Relaxed structures: Ni3Al with Cu on 7 of 15 Ni sites and Bi on 2 of 5 Al sites

The cell and atoms relaxed within their starting symmetry. The learned potential PET-MAD chose the sites of any additives.

The crystal (Al3Bi2Cu7Ni8), relaxed in r2SCAN:
20
Lattice="5.1546 0.059 0.0337 0.0723 6.3897 -0.1255 -2.552 -2.3084 7.6909" pbc="T T T"
Ni 1.355 4.396 0.527
Cu 3.951 4.39 0.554
Ni 0.028 1.98 1.364
Bi 2.6 2.223 1.487
Cu 1.312 -0.021 2.307
Cu 3.879 0.002 2.339
Bi 0.128 4.113 2.956
Ni 2.699 4.373 3.153
Cu -1.261 1.939 3.927
Ni 1.322 1.954 3.935
Ni -0.013 -0.097 4.665
Al 2.525 -0.024 4.69
Cu -1.232 4.135 5.366
Cu 1.404 4.144 5.381
Al 0.099 1.958 6.091
Ni 2.653 2.052 6.109
Cu -1.301 -0.123 6.804
Ni 1.351 -0.14 6.832
Ni 0.095 4.085 7.499
Al 2.674 4.146 7.569
